Relaxed structures from a DFT study of a regular O atom near the interface of amorphous HfO2 on amorphous InGa3Zn2O8

They can include metastable forms and reference structures, such as a clean host or a free molecule. Learned potentials proposed many of the starting structures, and made any amorphous part.

A reaction's end (Ga30HHf40In10O160Zn20, charge +1), relaxed in HSE06:
261
Lattice="11 0 0 0 11 0 0 0 25.96" pbc="T T T"
O 6.222 8.425 0.018
Ga 0.875 4.853 0.13
O 0.717 1.346 0.411
Ga 1.779 9.393 0.552
O 4.304 0.023 0.675
O 4.492 5.78 0.755
O 10.259 5.867 0.918
O 0.423 8.151 0.874
O 3.405 8.481 0.909
Zn 4.801 1.915 1.008
In 9.861 2.321 1.055
O 7.75 9.922 1.286
O 1.812 5.503 1.639
Zn 7.329 0.797 1.666
O 7.185 5.854 1.683
H 7.867 3.649 1.823
Zn 7.049 7.987 1.77
In 9.807 9.763 1.829
O 1.059 10.388 1.976
O 6.287 2.693 2.126
Zn 5.654 4.652 2.074
Ga 4.494 9.79 2.075
Ga 1.444 1.297 2.183
O 3.177 2.063 2.219
Ga 0.495 6.756 2.239
O 0.528 2.993 2.439
O 8.686 3.706 2.353
In 3.446 6.799 2.443
O 8.99 7.753 2.395
O 9.341 0.846 2.481
Ga 8.892 5.721 2.526
Zn 2.641 3.883 2.683
O 5.209 8.101 2.857
O 5.796 0.093 2.969
O 1.69 7.83 3.143
O 4.222 4.958 3.378
O 10.579 5.712 3.492
O 3.356 10.166 3.48
Zn 4.033 1.006 3.742
Ga 1.521 9.644 3.734
Zn 7.442 2.663 3.758
Ga 0.232 4.059 3.95
O 10.267 9.636 3.974
O 1.18 0.755 4.103
O 8.2 6.034 4.306
In 10.092 0.772 4.508
In 9.005 7.978 4.533
Ga 6.722 10.643 4.471
O 1.941 4.291 4.564
Ga 5.4 7.881 4.717
O 7.064 8.886 4.687
O 8 0.99 4.923
O 3.47 6.94 4.881
O 10.193 2.982 5.016
O 6.544 3.586 5.112
Ga 3.494 5.098 5.172
O 3.674 1.938 5.32
Ga 7.21 5.192 5.556
O 1.601 9.301 5.582
O 5.889 6.44 5.707
O 5.865 0.233 5.977
In 1.896 1.216 6.057
Zn 5.022 2.914 6.229
Ga 2.758 8.043 6.154
O 4.569 8.696 6.351
O 9.728 7.89 6.459
O 10.789 0.313 6.551
Zn 0.015 9.303 6.707
Ga 7.431 1.094 6.789
Ga 10.41 3.393 6.805
O 4.058 4.558 6.847
Ga 4.741 10.376 7.129
O 1.014 2.625 7.313
O 10.538 5.139 7.279
O 7.943 5.175 7.269
Zn 5.659 7.217 7.421
O 3.02 10.978 7.4
O 6.305 2.316 7.584
O 9.059 2.309 7.563
Ga 9.113 6.605 7.629
O 2.034 7.433 7.717
O 8.306 10.74 7.761
Ga 9.902 0.632 8.198
O 7.406 7.64 8.217
Zn 0.914 5.892 8.286
O 5.791 10.403 8.609
In 7.671 3.609 8.69
O 0.401 9.805 8.664
Ga 4.189 4.679 8.795
O 4.539 6.665 8.895
Ga 7.444 9.403 8.852
Ga 2.196 10.332 8.924
Zn 1.76 2.664 9.018
O 3.755 2.878 9.138
Zn 5.46 1.547 9.201
O 10.197 6.887 9.211
Ga 2.846 7.391 9.456
O 5.998 4.641 9.56
O 2.368 5.464 9.597
O 3.458 9.176 9.592
O 1.935 0.783 9.967
O 9.893 0.988 10.021
Ga 10.717 8.687 10.019
O 7.168 2.061 10.101
O 8.941 9.319 10.116
In 6.311 6.637 10.207
O 8.858 4.161 10.439
O 6.42 8.826 10.474
O 1.334 7.829 10.6
Ga 9.55 5.864 10.684
Ga 4.866 9.884 10.687
O 4.804 0.702 10.77
O 1.122 3.151 10.76
Ga 8.304 0.943 11.013
Zn 0.47 0.447 11.133
In 3.294 1.998 11.206
O 8.142 6.859 11.163
Ga 1.841 4.806 11.413
Zn 7.257 3.481 11.581
O 3.536 4.019 11.682
O 10.969 5.32 11.694
Ga 7.947 8.812 11.674
O 0.083 9.595 11.845
O 5.082 6.666 11.882
In 10.291 3.146 12.047
O 7.687 10.689 12.199
O 4.535 9.373 12.397
O 8.378 2.101 12.5
Ga 4.724 5.047 12.537
Ga 1.135 8.031 12.494
O 10.997 1.288 12.819
O 2.106 6.315 12.816
O 2.818 0.948 12.924
O 6.226 4.113 12.986
Zn 5.701 8.052 13.195
O 1.28 3.716 13.338
O 10.596 7.404 13.409
O 7.605 8.246 13.361
Zn 10.393 10.412 13.466
Zn 3.453 10.22 13.626
O 9.711 4.198 13.819
Hf 0.255 5.519 13.875
Hf 7.421 0.797 14.09
Hf 1.573 1.936 14.107
O 2.112 8.612 14.051
O 4.298 5.233 14.379
Zn 8.926 7.464 14.524
O 5.739 2.019 14.721
Hf 3.185 6.922 14.707
O 8.932 10.677 14.724
O 4.929 7.928 14.971
Hf 5.739 4.01 15.053
O 0.54 10.787 15.056
O 8.482 2.126 15.335
O 6.133 10.61 15.267
O 1.667 5.679 15.364
O 3.041 2.433 15.502
O 3.301 10.574 15.526
O 7.333 5.044 15.608
O 10.085 5.937 15.621
O 0.416 2.184 15.765
Hf 9.141 4.079 15.816
Hf 9.951 0.841 16.101
Hf 4.611 0.969 16.113
O 7.966 7.879 16.155
Hf 1.579 9.45 16.152
Hf 6.176 8.849 16.42
O 2.717 7.675 16.596
O 0.005 8.1 16.711
O 5.416 3.955 17.043
O 10.966 4.107 17.063
Hf 0.685 6.191 17.075
Hf 1.838 2.976 17.154
O 10.115 10.375 17.495
O 5.96 1.206 17.609
O 5.497 7.183 17.558
O 8.454 4.269 17.734
Hf 9.143 8.484 17.737
Hf 6.857 5.612 17.806
O 9.54 1.83 17.878
O 3.508 1.861 17.886
O 4.947 9.711 17.904
O 7.496 9.682 17.891
O 2.161 10.073 17.898
O 2.183 4.818 18.007
Hf 3.696 8.074 18.426
O 1.064 1.763 18.567
O 8.253 6.836 18.687
Hf 5.286 2.83 18.796
Hf 10.067 3.642 18.905
O 10.768 5.753 18.918
O 1.672 7.503 18.988
Hf 10.085 0.416 19.241
Hf 6.413 10.924 19.192
Hf 2.687 0.483 19.308
O 6.105 4.744 19.436
O 10.145 8.42 19.542
O 3.846 6.434 19.655
O 6.918 2.091 19.806
Hf 1.792 5.612 19.91
O 4.64 0.926 19.985
O 3.282 9.409 20.086
O 8.368 10.798 20.097
O 0.786 10.777 20.177
O 0.75 3.885 20.323
O 8.888 4.52 20.302
O 9.887 2.069 20.449
O 4.198 3.434 20.426
Hf 9.471 6.502 20.442
Hf 0.975 8.762 20.495
O 6.144 9.734 20.897
O 2.388 1.573 21.134
Hf 4.745 5.32 21.16
Hf 7.592 3.273 21.272
O 0.415 6.786 21.272
O 8.066 7.68 21.328
Hf 0.588 2.267 21.504
O 2.671 5.594 21.737
Hf 8.093 9.63 21.775
Hf 4.387 9.048 21.855
O 10.265 9.457 21.917
Hf 4.233 1.994 21.975
O 6.634 4.917 21.989
O 5.285 7.177 22.003
O 2.292 8.438 22.129
O 6.236 2.156 22.524
O 9.126 5.731 22.539
O 4.279 10.96 22.534
O 8.703 2.785 22.913
O 4.242 3.959 22.887
Hf 7.217 6.695 22.94
Hf 1.642 6.773 23.05
O 0.517 3.441 23.117
O 0.434 0.928 23.234
O 7.097 8.748 23.428
O 8.661 10.737 23.467
Hf 10.656 10.147 23.706
Hf 9.702 4.312 23.809
O 3.203 1.709 24.014
O 0.373 8.222 23.979
O 4.242 8.923 24.015
Hf 7.114 2.23 24.406
O 3.088 6.344 24.411
O 0.297 5.791 24.488
O 5.768 5.978 24.472
Hf 3.96 10.862 24.561
O 6.119 0.326 24.73
Hf 1.32 2.151 24.651
Hf 4.148 4.484 24.748
O 8.394 6.813 24.767
O 8.042 4.002 24.989
O 1.95 10.341 24.975
Hf 7.5 9.899 25.095
O 5.439 3.031 25.418
Hf 10.19 7.37 25.36
Hf 4.593 7.462 25.354
O 10.693 3.482 25.517
O 2.342 3.818 25.454
O 9.61 9.442 25.468
Zn 7.235 5.557 25.76
O 8.246 1.371 25.913
